Relaxed structures from a DFT study of a Si dangling bond (backed by three Si, a centre of the Pb family) near the interface of nitrided SiO2 on Si(110)

They can include metastable forms and reference structures, such as a clean host or a free molecule. Learned potentials proposed many of the starting structures, and made any amorphous part.

A periodic cell (H7N16O136Si310, net moment 1 μB), relaxed in HSE06:
469
Lattice="10.8886 11.5491 0 -10.8886 11.5491 0 -0.726 -0.4287 31.4864" pbc="T T T"
Si 1.333 7.776 0.548
Si 1.332 19.327 0.548
Si 2.542 5.65 0.695
Si 2.54 17.2 0.696
Si -2.922 5.516 0.948
Si -4.207 7.495 0.942
Si -8.073 9.536 0.895
Si 2.822 9.53 0.894
Si -4.347 11.328 0.939
Si 6.538 11.332 0.941
Si -3.147 13.316 0.876
Si 7.74 13.318 0.877
Si -2.935 17.06 0.934
Si 6.711 7.504 1
Si 1.263 11.349 0.994
Si -9.632 11.352 0.999
Si 1.083 3.867 1.096
Si -2.918 9.45 1.053
Si 7.97 9.459 1.054
Si -8.536 13.444 1.075
Si 2.354 13.445 1.073
Si 1.08 15.417 1.094
Si -4.389 15.245 1.173
Si 6.506 15.251 1.175
Si -0.101 7.619 2.611
Si -0.106 19.17 2.606
Si -1.569 1.781 2.702
Si 3.833 5.714 2.742
Si -1.567 13.328 2.7
Si 3.833 17.264 2.742
Si -1.533 5.719 2.825
Si -1.541 17.273 2.816
Si -0.284 3.754 2.937
Si -5.584 7.542 2.858
Si 5.3 7.543 2.863
Si -6.923 9.476 2.907
Si -1.519 9.498 2.916
Si 3.964 9.477 2.911
Si -5.669 11.429 2.881
Si -0.151 11.421 2.885
Si 5.218 11.431 2.882
Si 10.739 11.428 2.892
Si -7.095 13.324 2.946
Si 3.792 13.327 2.947
Si -0.287 15.305 2.935
Si -1.514 21.053 2.919
Si -5.785 15.29 2.991
Si 5.105 15.291 2.991
Si 2.492 5.674 4.688
Si 1.14 7.59 4.656
Si -2.91 13.359 4.675
Si 7.978 13.36 4.676
Si -2.913 17.236 4.747
Si 2.489 17.223 4.686
Si 1.136 19.139 4.652
Si 1.151 3.73 4.792
Si -2.909 5.685 4.753
Si -4.272 7.581 4.793
Si 6.614 7.582 4.802
Si -8.377 9.492 4.755
Si -2.911 9.501 4.808
Si 2.512 9.492 4.759
Si 7.975 9.502 4.805
Si -9.729 11.426 4.829
Si -4.26 11.44 4.761
Si 1.156 11.424 4.826
Si 6.627 11.442 4.762
Si -4.273 15.296 4.781
Si 1.149 15.279 4.79
Si 6.615 15.297 4.782
Si -8.393 13.347 4.87
Si 2.492 13.346 4.869
Si -1.568 1.814 6.634
Si 3.873 5.66 6.623
Si -0.208 7.588 6.621
Si -1.568 13.363 6.634
Si 3.871 17.209 6.62
Si -0.21 19.138 6.618
Si -0.205 3.737 6.699
Si -1.56 5.661 6.681
Si -5.656 7.583 6.685
Si 5.232 7.584 6.694
Si -7.01 9.508 6.675
Si -1.57 9.505 6.727
Si 3.879 9.509 6.678
Si -5.637 11.43 6.686
Si -0.22 11.429 6.717
Si 5.252 11.431 6.687
Si 10.669 11.429 6.718
Si -6.986 13.363 6.738
Si 3.9 13.362 6.737
Si -5.632 15.294 6.698
Si -0.207 15.287 6.697
Si 5.255 15.294 6.697
Si -1.563 17.211 6.676
Si -1.572 21.054 6.725
Si 1.165 3.733 8.602
Si -2.921 5.665 8.607
Si 2.518 5.661 8.556
Si -4.293 7.58 8.606
Si 1.157 7.586 8.557
Si 6.596 7.581 8.612
Si -8.374 9.512 8.591
Si -2.933 9.503 8.639
Si 2.515 9.512 8.594
Si 7.955 9.504 8.639
Si -9.729 11.438 8.621
Si -4.288 11.431 8.621
Si 1.159 11.438 8.621
Si 6.601 11.432 8.621
Si -8.362 13.358 8.645
Si -2.929 13.358 8.569
Si 2.526 13.359 8.645
Si 7.96 13.359 8.57
Si -4.28 15.291 8.61
Si 1.164 15.283 8.601
Si 6.607 15.291 8.61
Si -2.921 17.215 8.606
Si 2.517 17.211 8.554
Si 1.155 19.135 8.555
Si -1.56 1.808 10.494
Si -0.198 3.733 10.511
Si -1.557 5.663 10.53
Si 3.871 5.662 10.485
Si -5.659 7.586 10.514
Si -0.196 7.589 10.503
Si 5.229 7.586 10.518
Si -7.017 9.509 10.515
Si 3.872 9.51 10.517
Si -11.09 11.434 10.535
Si -0.202 11.434 10.535
Si -1.56 13.357 10.493
Si -5.653 15.288 10.514
Si -0.198 15.282 10.51
Si 5.236 15.288 10.514
Si -1.556 17.212 10.529
Si 3.871 17.211 10.483
Si -0.196 19.138 10.502
Si -1.562 9.51 10.553
Si -5.651 11.429 10.553
Si 5.237 11.429 10.553
Si -7.004 13.357 10.565
Si 3.884 13.358 10.565
Si -1.562 21.059 10.553
Si 1.161 3.726 12.426
Si -2.934 5.67 12.449
Si 2.514 5.665 12.406
Si -4.289 7.595 12.425
Si 1.155 7.591 12.439
Si 6.599 7.595 12.427
Si -8.365 9.516 12.443
Si 2.523 9.516 12.444
Si -2.934 13.349 12.406
Si 7.954 13.349 12.406
Si -4.281 15.279 12.414
Si 1.161 15.275 12.425
Si 6.607 15.279 12.415
Si -2.933 17.219 12.448
Si 2.514 17.214 12.405
Si 1.155 19.141 12.438
Si -2.924 9.511 12.48
Si 7.965 9.511 12.48
Si -9.729 11.435 12.454
Si -4.287 11.432 12.482
Si 1.16 11.435 12.454
Si 6.601 11.432 12.483
Si -8.361 13.348 12.49
Si 2.527 13.348 12.49
Si -1.602 1.781 14.336
Si -0.27 3.72 14.284
Si 3.918 5.663 14.292
Si -5.632 7.609 14.345
Si 5.256 7.61 14.347
Si -6.977 9.543 14.347
Si 3.912 9.543 14.348
Si -1.602 13.33 14.336
Si -5.663 15.264 14.305
Si -0.27 15.269 14.283
Si 5.225 15.264 14.306
Si 3.918 17.212 14.291
Si -1.579 5.667 14.379
Si -0.211 7.593 14.373
Si -1.562 9.52 14.409
Si -11.104 11.434 14.359
Si -0.216 11.434 14.359
Si -7.005 13.33 14.431
Si 3.883 13.33 14.431
Si -1.579 17.216 14.378
Si -0.211 19.143 14.372
Si -1.561 21.069 14.409
Si -5.596 11.432 14.459
Si 5.293 11.432 14.46
Si 1.115 3.735 16.137
Si 2.492 5.627 16.134
Si 1.115 15.284 16.137
Si 2.493 17.176 16.133
Si -4.205 7.636 16.22
Si 1.272 7.614 16.201
Si 6.684 7.636 16.221
Si -8.348 9.575 16.241
Si 2.541 9.575 16.241
Si -4.304 15.248 16.193
Si 6.584 15.247 16.193
Si 1.273 19.163 16.2
Si -2.976 5.647 16.288
Si -9.812 11.421 16.318
Si 1.076 11.421 16.318
Si -2.945 13.344 16.274
Si 7.943 13.344 16.274
Si -8.471 13.362 16.297
Si 2.418 13.362 16.297
Si -2.976 17.196 16.287
Si -2.816 9.522 16.411
Si 8.072 9.523 16.411
Si -4.278 11.387 16.465
Si 6.61 11.387 16.465
Si 3.922 5.642 17.947
Si 3.922 17.191 17.947
Si -5.678 7.57 17.99
Si 5.211 7.57 17.991
Si -0.168 3.781 18.062
Si -1.454 5.715 18.062
Si 0.005 7.513 18.135
Si -5.67 15.264 18.074
Si -0.168 15.33 18.061
Si 5.219 15.264 18.075
Si -1.454 17.264 18.061
Si 0.005 19.062 18.134
Si -1.571 1.881 18.168
Si -7.103 9.39 18.224
Si 3.785 9.39 18.225
Si -7.152 13.334 18.229
Si 3.736 13.333 18.23
Si -1.571 13.43 18.168
Si -0.264 -0.055 18.299
Si -5.814 11.454 18.335
Si -0.265 11.494 18.299
Si 5.074 11.454 18.336
Si -1.406 9.389 18.366
Si -1.406 20.938 18.366
O 0.919 3.978 19.297
O 0.92 15.527 19.296
O -4.574 15.563 19.3
O 6.314 15.563 19.301
H -2.436 1.947 19.379
O 3.198 5.829 19.413
O -8.141 8.912 19.427
O 2.747 8.911 19.428
H -2.436 13.496 19.378
O 3.198 17.378 19.413
O -4.971 7.476 19.467
O 5.917 7.476 19.468
O -10.189 11.808 19.592
O 0.699 11.808 19.592
O -1.822 5.941 19.678
N 0.651 7.101 19.748
O -2.266 9.044 19.734
O -1.822 17.49 19.677
N 0.651 18.65 19.747
O -2.266 20.593 19.733
O -5.279 11.954 19.865
O 5.609 11.954 19.866
N -7.742 12.966 19.885
N 3.146 12.966 19.886
Si 1.852 8.078 20.518
Si 1.852 19.628 20.517
Si -9.242 12.607 20.62
Si 1.646 12.607 20.621
Si -0.611 6.35 20.716
Si -0.611 17.899 20.715
Si -6.288 12.842 20.827
Si 4.6 12.842 20.828
Si 1.033 3.925 20.918
Si 1.033 15.474 20.917
Si -4.906 15.591 20.893
Si 5.982 15.591 20.894
Si 3.437 5.689 21.011
Si -4.984 7.142 21.04
Si 5.904 7.141 21.04
Si 3.437 17.238 21.01
O -5.952 14.398 21.101
O 4.935 14.398 21.102
O 0.892 2.352 21.271
N -5.71 5.553 21.309
Si -2.355 8.472 21.255
O 0.891 13.902 21.271
N -5.71 17.102 21.309
Si -2.355 20.021 21.254
O 2.495 4.439 21.432
O 1.106 9.242 21.373
O 2.495 15.989 21.431
O 1.106 20.791 21.372
O -3.472 7.331 21.494
O -3.471 18.88 21.493
N -0.236 4.897 21.588
N -0.236 16.447 21.587
O -3.576 3.565 21.697
N 2.826 7.173 21.671
O -1.063 7.583 21.676
O -3.575 15.114 21.696
N 2.825 18.722 21.67
O -1.063 19.133 21.675
O -5.746 8.3 21.883
O 5.143 8.3 21.883
O -8.902 11.666 21.875
O 1.985 11.666 21.875
O -2.604 9.778 22.149
O 8.283 9.777 22.148
O -6.228 12.217 22.308
O 4.658 12.218 22.31
O -2.652 12.468 22.318
O 8.235 12.468 22.318
Si -9.184 10.224 22.5
Si 1.705 10.224 22.5
Si -3.094 2.435 22.781
Si -7.088 8.132 22.766
Si 3.801 8.132 22.767
Si -3.093 13.984 22.78
O -7.812 9.548 23.028
O 3.077 9.549 23.028
Si -2.848 11.035 23.109
Si 8.039 11.034 23.108
Si -0.895 4.52 23.151
Si -0.894 16.07 23.151
O -1.726 3.116 23.343
O -1.725 14.666 23.343
O -1.919 5.669 23.64
O -1.918 17.219 23.64
O -10.218 10.414 23.69
O 0.672 10.413 23.692
O -4.353 11.054 23.716
O 6.534 11.053 23.715
Si -5.38 12.312 23.684
Si 5.508 12.311 23.685
O -4.414 13.659 23.726
O 6.474 13.658 23.727
O 0.457 4.48 24.055
O 0.458 16.03 24.054
O -6.669 7.579 24.233
O 4.22 7.579 24.233
O -1.829 10.859 24.341
O 9.057 10.857 24.34
O -4.156 6.838 24.524
O -4.155 18.387 24.523
Si -0.343 10.607 24.9
O -6.467 12.218 24.889
O 4.421 12.217 24.892
Si -0.344 22.156 24.898
Si -2.746 6.152 24.95
Si -2.745 17.701 24.95
Si -5.577 6.989 25.279
Si 5.312 6.989 25.279
Si 0.905 5.168 25.438
O 0.774 6.801 25.42
Si 0.906 16.717 25.437
O 0.774 18.35 25.421
O -6.11 5.542 25.699
O 4.779 5.542 25.698
O -1.859 7.28 25.686
O -1.858 18.829 25.688
O 0.04 0.382 25.751
O 2.371 4.615 25.846
H -3.025 5.014 25.834
O -0.225 9.284 25.831
O 0.043 11.929 25.754
O 2.371 16.164 25.846
H -3.024 16.563 25.834
O -0.224 20.834 25.83
Si -0.386 7.708 26.157
Si -0.385 19.258 26.158
O -5.894 10.138 26.325
O 4.997 10.138 26.328
Si -6.747 11.484 26.307
Si 4.143 11.483 26.311
O -0.252 4.723 26.479
O -0.252 16.269 26.477
Si 3.805 4.694 26.629
Si 3.804 16.244 26.63
O -5.356 7.748 26.705
O 5.534 7.747 26.704
O -8.266 11.043 26.715
O 2.624 11.041 26.721
O -6.24 14.873 26.852
O 4.648 14.873 26.854
Si -0.436 0.776 27.243
Si -0.433 12.323 27.246
Si -5.27 9.175 27.446
Si 5.622 9.173 27.447
O -1.916 11.676 27.398
O 8.971 11.677 27.397
O -0.458 2.354 27.503
O -6.187 12.395 27.503
O 4.7 12.396 27.507
O -0.455 13.901 27.505
O -3.747 9.656 27.686
O 7.145 9.655 27.686
O -0.289 7.46 27.754
O -0.288 19.012 27.754
Si -0.204 3.904 27.853
Si -0.204 15.453 27.852
O 3.536 5.333 28.096
Si -8.985 10.718 28.147
Si -6.047 13.868 28.108
Si 4.842 13.869 28.11
O 3.535 16.884 28.096
Si 1.905 10.713 28.151
O -10.267 11.678 28.291
O 0.624 11.675 28.294
O -9.4 9.179 28.411
O 1.487 9.175 28.411
Si -2.687 10.65 28.377
Si 8.202 10.65 28.378
O 1.244 4.146 28.504
O 1.242 15.698 28.505
O -1.306 4.517 28.864
O -6.093 9.2 28.869
O 4.801 9.197 28.872
O -1.31 16.066 28.86
Si 0.679 7.874 28.974
O -1.551 9.724 29.049
O -4.69 13.836 28.987
O 6.199 13.837 28.989
Si 0.68 19.427 28.975
Si 2.293 5.206 29.135
O -7.251 14.273 29.087
O 3.64 14.276 29.09
Si 2.292 16.757 29.136
O -1.55 21.276 29.051
O 1.727 6.697 29.267
O -7.924 11.036 29.345
O 1.728 18.249 29.267
O 2.963 11.026 29.353
O -3.448 11.546 29.482
O 7.44 11.547 29.482
O -2.295 2.385 29.829
O -2.296 13.934 29.829
Si -3.642 13.073 29.989
Si 7.248 13.074 29.99
Si -6.896 9.986 30.056
Si 3.998 9.979 30.06
Si -1.77 3.846 30.257
Si -1.774 15.397 30.253
N -0.111 8.022 30.515
H -8.18 12.528 30.522
H 2.722 12.531 30.528
N -0.111 19.574 30.515
Si -1.217 9.338 30.574
Si -7.462 14.656 30.641
Si 3.432 14.662 30.643
Si -1.219 20.888 30.577
N 2.637 4.649 30.721
N 2.635 16.2 30.722
O -2.829 4.803 31.014
O -5.907 10.848 30.992
O 4.98 10.852 30.993
O -2.839 16.354 31.004
O 3.127 9.037 31.06
O -7.779 9.054 31.054
O -0.508 3.554 31.194
H -5.802 7.111 31.219
N -8.266 13.281 31.196
N 2.634 13.284 31.202
O -0.513 15.112 31.193
O -2.605 8.936 31.27
O -0.559 10.654 31.265
O -6.019 14.897 31.299
O 4.875 14.914 31.301
O -2.606 20.484 31.272
O -0.564 22.205 31.269

A periodic cell (H7N16O136Si310, charge -1), relaxed in HSE06:
469
Lattice="10.8886 11.5491 0 -10.8886 11.5491 0 -0.726 -0.4287 31.4864" pbc="T T T"
Si 6.48 7.511 0.64
Si 1.336 7.777 0.556
Si 1.326 19.325 0.562
Si 2.559 5.656 0.709
Si 2.537 17.199 0.703
Si -4.205 7.495 0.95
Si -8.079 9.536 0.901
Si 2.817 9.535 0.908
Si -4.343 11.341 0.944
Si -3.16 13.342 0.889
Si 7.727 13.29 0.889
Si -2.988 17.181 0.919
Si -2.927 5.509 0.955
Si 7.906 9.323 1.049
Si -9.643 11.349 1.006
Si 1.258 11.35 1.009
Si 6.558 11.274 0.951
Si 1.089 3.877 1.101
Si -2.92 9.456 1.058
Si -8.544 13.442 1.078
Si 2.347 13.448 1.079
Si 1.074 15.42 1.101
Si 6.506 15.235 1.18
Si -4.373 15.299 1.174
Si -0.103 7.616 2.615
Si -0.119 19.165 2.616
Si -1.568 1.774 2.701
Si 3.869 5.753 2.741
Si 5.397 7.547 2.746
Si -1.568 13.337 2.702
Si 3.835 17.261 2.746
Si -1.532 5.715 2.828
Si -1.566 17.273 2.789
Si -0.285 3.749 2.938
Si -5.587 7.542 2.862
Si 3.998 9.441 2.902
Si -6.923 9.478 2.91
Si -1.517 9.498 2.92
Si -5.671 11.434 2.882
Si -0.159 11.428 2.893
Si 5.216 11.42 2.876
Si 10.72 11.406 2.893
Si -7.092 13.334 2.944
Si 3.795 13.318 2.947
Si -0.299 15.32 2.938
Si -1.546 21.04 2.889
Si -5.785 15.303 2.983
Si 5.103 15.286 2.994
Si 1.135 19.137 4.649
Si 2.505 5.679 4.674
Si 1.146 7.589 4.655
Si 2.527 9.486 4.741
Si -2.914 13.366 4.674
Si 7.976 13.352 4.674
Si -2.912 17.247 4.737
Si 2.487 17.222 4.688
Si 1.159 3.735 4.787
Si -2.911 5.682 4.753
Si -4.271 7.58 4.795
Si 6.597 7.582 4.759
Si -8.381 9.491 4.756
Si -2.913 9.503 4.809
Si 7.976 9.488 4.798
Si -9.734 11.425 4.822
Si -4.26 11.444 4.76
Si 1.165 11.416 4.823
Si 6.628 11.43 4.755
Si -4.274 15.306 4.775
Si 1.147 15.276 4.786
Si 6.616 15.291 4.783
Si -8.395 13.346 4.865
Si 2.491 13.346 4.867
Si -1.566 1.813 6.63
Si 3.874 5.663 6.618
Si -0.206 7.588 6.617
Si -1.566 13.363 6.629
Si 3.872 17.206 6.62
Si -0.21 19.137 6.617
Si -0.202 3.736 6.692
Si -1.558 5.66 6.679
Si -5.657 7.582 6.685
Si 5.24 7.582 6.67
Si -7.01 9.509 6.673
Si -1.568 9.505 6.725
Si 3.882 9.503 6.67
Si -5.638 11.431 6.684
Si -0.216 11.428 6.712
Si 5.254 11.426 6.681
Si 10.669 11.425 6.714
Si -6.987 13.365 6.733
Si 3.901 13.357 6.734
Si -5.631 15.296 6.691
Si -0.207 15.289 6.694
Si 5.255 15.291 6.697
Si -1.566 17.211 6.668
Si -1.575 21.053 6.718
Si 1.166 3.734 8.598
Si -2.92 5.664 8.605
Si 2.52 5.661 8.55
Si -4.292 7.58 8.604
Si 1.158 7.585 8.554
Si 6.594 7.58 8.598
Si -8.374 9.511 8.59
Si -2.933 9.504 8.637
Si 2.517 9.511 8.586
Si 7.957 9.501 8.634
Si -9.729 11.437 8.617
Si -4.287 11.432 8.618
Si 1.161 11.436 8.617
Si 6.602 11.429 8.617
Si -8.361 13.358 8.641
Si -2.927 13.359 8.565
Si 2.527 13.357 8.641
Si 7.962 13.357 8.566
Si -4.28 15.291 8.604
Si 1.164 15.281 8.597
Si 6.609 15.288 8.608
Si -2.919 17.215 8.6
Si 2.517 17.209 8.553
Si 1.155 19.134 8.552
Si -1.559 1.807 10.491
Si -0.197 3.732 10.507
Si -1.556 5.662 10.528
Si 3.872 5.662 10.48
Si -5.658 7.585 10.512
Si -0.195 7.588 10.5
Si 5.232 7.585 10.509
Si -7.016 9.509 10.513
Si 3.873 9.508 10.512
Si -11.09 11.432 10.532
Si -0.201 11.433 10.531
Si 5.239 11.428 10.549
Si -1.56 13.356 10.49
Si -5.651 15.288 10.51
Si -0.198 15.282 10.507
Si 5.236 15.287 10.512
Si -1.557 17.212 10.525
Si 3.871 17.21 10.482
Si -0.196 19.137 10.5
Si -1.562 21.058 10.549
Si -1.562 9.509 10.551
Si -5.65 11.429 10.55
Si -7.003 13.358 10.562
Si 3.885 13.356 10.562
Si 1.161 3.726 12.423
Si -2.933 5.668 12.446
Si 2.515 5.664 12.402
Si -4.289 7.594 12.423
Si 1.155 7.591 12.436
Si 6.599 7.594 12.422
Si -8.365 9.515 12.441
Si 2.525 9.515 12.44
Si -2.933 13.349 12.404
Si 7.955 13.348 12.404
Si -4.281 15.278 12.412
Si 1.161 15.275 12.423
Si 6.607 15.278 12.413
Si -2.932 17.218 12.445
Si 2.514 17.213 12.404
Si 1.155 19.14 12.436
Si -2.923 9.51 12.478
Si 7.966 9.509 12.477
Si -9.728 11.435 12.451
Si -4.287 11.432 12.48
Si 1.16 11.434 12.451
Si 6.602 11.431 12.48
Si -8.36 13.347 12.487
Si 2.528 13.347 12.487
Si -1.602 1.78 14.334
Si -0.269 3.719 14.282
Si 3.918 5.663 14.289
Si -5.631 7.609 14.344
Si 5.258 7.609 14.343
Si -6.977 9.542 14.347
Si 3.912 9.542 14.345
Si -1.602 13.33 14.334
Si -5.662 15.264 14.304
Si -0.269 15.268 14.283
Si 5.226 15.263 14.304
Si 3.918 17.212 14.29
Si -1.578 5.666 14.377
Si -0.21 7.593 14.37
Si -1.561 9.519 14.407
Si -11.103 11.433 14.357
Si -0.215 11.434 14.357
Si -7.005 13.33 14.428
Si 3.884 13.329 14.428
Si -1.579 17.215 14.377
Si -0.21 19.142 14.371
Si -1.561 21.068 14.406
Si -5.595 11.431 14.457
Si 5.294 11.431 14.457
Si 1.115 3.734 16.136
Si 2.493 5.626 16.132
Si 1.115 15.283 16.137
Si 2.493 17.175 16.133
Si -4.205 7.635 16.22
Si 1.273 7.613 16.2
Si 6.684 7.635 16.219
Si -8.347 9.573 16.241
Si 2.542 9.573 16.239
Si -4.304 15.247 16.192
Si 6.584 15.247 16.192
Si 1.272 19.162 16.201
Si -2.975 5.647 16.287
Si -9.812 11.42 16.317
Si 1.077 11.42 16.317
Si -2.944 13.344 16.273
Si 7.944 13.343 16.273
Si -8.47 13.361 16.296
Si 2.419 13.362 16.296
Si -2.975 17.196 16.287
Si -2.816 9.522 16.409
Si 8.073 9.522 16.409
Si -4.278 11.387 16.464
Si 6.611 11.386 16.463
Si 3.922 5.641 17.946
Si 3.922 17.191 17.948
Si -5.678 7.57 17.991
Si 5.211 7.569 17.989
Si -0.168 3.781 18.061
Si -1.454 5.714 18.061
Si 0.006 7.513 18.133
Si -5.669 15.263 18.074
Si -0.167 15.33 18.062
Si 5.219 15.264 18.074
Si -1.453 17.263 18.063
Si 0.007 19.061 18.136
Si -1.571 1.88 18.166
Si -7.104 9.39 18.225
Si 3.785 9.39 18.224
Si -7.152 13.333 18.229
Si 3.737 13.333 18.228
Si -1.57 13.429 18.167
Si -0.264 -0.056 18.297
Si -5.813 11.454 18.335
Si -0.263 11.493 18.297
Si 5.075 11.454 18.334
Si -1.406 9.389 18.364
Si -1.406 20.937 18.364
O 0.917 3.978 19.298
O 0.918 15.528 19.3
O -4.574 15.562 19.302
O 6.315 15.565 19.301
H -2.434 1.946 19.378
O 3.198 5.827 19.412
O -8.141 8.912 19.431
O 2.746 8.912 19.428
H -2.433 13.495 19.378
O 3.199 17.378 19.415
O -4.973 7.476 19.469
O 5.918 7.474 19.466
O -10.19 11.808 19.592
O 0.699 11.81 19.591
O -1.821 5.94 19.678
N 0.651 7.101 19.748
O -2.265 9.044 19.733
O -1.82 17.487 19.68
O -2.265 20.591 19.733
N 0.652 18.65 19.751
O -5.279 11.954 19.866
O 5.61 11.955 19.865
N -7.742 12.965 19.886
N 3.147 12.967 19.885
Si 1.851 8.079 20.518
Si 1.853 19.628 20.521
Si -9.243 12.607 20.62
Si 1.647 12.607 20.62
Si -0.611 6.349 20.716
Si -0.61 17.898 20.719
Si -6.288 12.841 20.828
Si 4.601 12.842 20.827
Si 1.032 3.925 20.919
Si 1.033 15.474 20.921
Si -4.908 15.591 20.894
Si 5.983 15.592 20.894
Si 3.436 5.689 21.01
Si -4.984 7.142 21.042
Si 5.903 7.142 21.039
Si 3.438 17.239 21.013
O -5.954 14.398 21.101
O 4.935 14.399 21.1
O 0.892 2.352 21.272
N -5.709 5.553 21.311
Si -2.354 8.473 21.255
O 0.893 13.901 21.273
N -5.711 17.102 21.309
Si -2.355 20.021 21.254
O 2.494 4.439 21.431
O 1.105 9.242 21.374
O 2.495 15.989 21.434
O 1.106 20.79 21.378
O -3.471 7.332 21.494
O -3.473 18.881 21.494
N -0.237 4.897 21.59
N -0.235 16.446 21.593
O -3.575 3.564 21.696
N 2.824 7.172 21.67
O -1.063 7.583 21.676
O -3.577 15.114 21.698
N 2.827 18.722 21.674
O -1.064 19.132 21.677
O -5.746 8.3 21.885
O 5.14 8.301 21.878
O -8.903 11.665 21.874
O 1.988 11.665 21.872
O -2.603 9.779 22.147
O 8.283 9.779 22.145
O -6.229 12.217 22.308
O 4.66 12.219 22.308
O -2.653 12.469 22.317
O 8.238 12.469 22.317
Si -9.184 10.225 22.504
Si 1.704 10.224 22.502
Si -3.093 2.435 22.781
Si -7.086 8.133 22.77
Si 3.801 8.131 22.766
Si -3.094 13.984 22.783
O -7.811 9.55 23.028
O 3.075 9.547 23.028
Si -2.847 11.035 23.109
Si 8.041 11.035 23.109
Si -0.895 4.522 23.155
Si -0.894 16.07 23.158
O -1.726 3.117 23.343
O -1.726 14.665 23.344
O -1.923 5.67 23.64
O -1.921 17.217 23.642
O -10.215 10.419 23.695
O 0.671 10.421 23.69
O -4.354 11.052 23.713
O 6.536 11.054 23.712
Si -5.382 12.309 23.687
Si 5.508 12.312 23.686
O -4.415 13.656 23.727
O 6.475 13.659 23.725
O 0.455 4.483 24.058
O 0.456 16.03 24.062
O -6.666 7.584 24.237
O 4.221 7.575 24.229
O -1.829 10.86 24.339
O 9.06 10.855 24.337
O -4.157 6.837 24.527
O -4.157 18.381 24.527
Si -0.343 10.611 24.903
O -6.47 12.21 24.889
O 4.421 12.219 24.889
Si -0.344 22.156 24.904
Si -2.746 6.153 24.954
Si -2.746 17.7 24.956
Si -5.576 6.993 25.287
Si 5.309 6.987 25.283
Si 0.902 5.165 25.446
O 0.771 6.798 25.426
Si 0.904 16.714 25.449
O 0.774 18.348 25.428
O -6.115 5.549 25.704
O 4.771 5.541 25.699
O -1.858 7.28 25.689
O -1.857 18.828 25.688
O 0.037 0.381 25.756
O 2.368 4.61 25.846
H -3.023 5.015 25.838
O -0.225 9.284 25.825
O 0.04 11.934 25.754
O 2.372 16.162 25.85
H -3.022 16.562 25.839
O -0.223 20.831 25.829
Si -0.385 7.71 26.165
Si -0.385 19.257 26.166
O -5.893 10.137 26.33
O 5.005 10.144 26.322
Si -6.75 11.482 26.312
Si 4.147 11.486 26.312
O -0.259 4.716 26.481
O -0.255 16.269 26.487
Si 3.8 4.692 26.635
Si 3.804 16.245 26.638
O -5.348 7.752 26.709
O 5.529 7.752 26.701
O -8.268 11.036 26.716
O 2.627 11.045 26.718
O -6.243 14.871 26.855
O 4.655 14.88 26.86
Si -0.439 0.771 27.252
Si -0.433 12.327 27.251
O -1.914 11.675 27.399
O 8.973 11.663 27.404
O -0.462 2.35 27.506
Si -5.268 9.179 27.456
Si 5.617 9.177 27.451
O -6.192 12.397 27.503
O 4.709 12.405 27.5
O -0.461 13.906 27.509
O -3.747 9.666 27.697
O 7.142 9.652 27.688
O -0.29 7.47 27.759
O -0.292 19.015 27.76
Si -0.209 3.901 27.859
Si -0.21 15.456 27.867
O 3.53 5.332 28.098
Si -6.05 13.869 28.115
Si 4.848 13.873 28.118
O 3.534 16.886 28.102
Si -8.985 10.713 28.152
Si 1.913 10.721 28.156
O -10.263 11.677 28.294
O 0.63 11.682 28.292
O -9.405 9.176 28.414
O 1.487 9.182 28.41
Si 8.198 10.642 28.39
Si -2.685 10.659 28.39
O 1.24 4.149 28.503
O 1.243 15.697 28.506
O -1.317 4.509 28.866
O -6.094 9.198 28.875
O 4.782 9.207 28.859
O -1.309 16.076 28.872
Si 0.682 7.881 28.983
O -4.692 13.834 28.987
O 6.204 13.84 28.995
Si 0.674 19.427 28.987
Si 2.291 5.206 29.144
O -1.55 9.729 29.057
O -7.256 14.27 29.091
O 3.643 14.278 29.094
Si 2.29 16.757 29.143
O -1.56 21.267 29.069
O 1.723 6.697 29.265
O -7.921 11.032 29.345
O 2.976 11.043 29.345
O 1.726 18.249 29.264
O 7.434 11.548 29.482
O -3.439 11.561 29.492
O -2.294 2.38 29.849
O -2.305 13.959 29.841
Si -3.643 13.088 30.004
Si 7.245 13.07 30.006
Si -6.895 9.986 30.065
Si 3.993 9.978 30.067
Si -1.772 3.844 30.267
Si -1.788 15.424 30.274
N -0.111 8.025 30.52
H -8.189 12.524 30.522
H 2.717 12.527 30.533
N -0.112 19.57 30.524
Si -1.216 9.34 30.584
Si -7.465 14.653 30.648
Si 3.428 14.659 30.649
Si -1.237 20.874 30.599
N 2.628 4.64 30.725
N 2.635 16.2 30.727
O -2.834 4.802 31.018
O 3.064 9.068 31.038
O -5.904 10.85 30.995
O 4.979 10.834 31.006
O -2.842 16.383 31.016
O -7.781 9.056 31.059
O -0.502 3.57 31.198
H -5.802 7.11 31.227
N -8.28 13.279 31.194
N 2.621 13.285 31.201
O -0.515 15.125 31.199
O -2.607 8.937 31.274
O -0.562 10.656 31.274
O -6.023 14.881 31.306
O 4.87 14.906 31.309
O -2.609 20.456 31.296
O -0.57 22.196 31.275
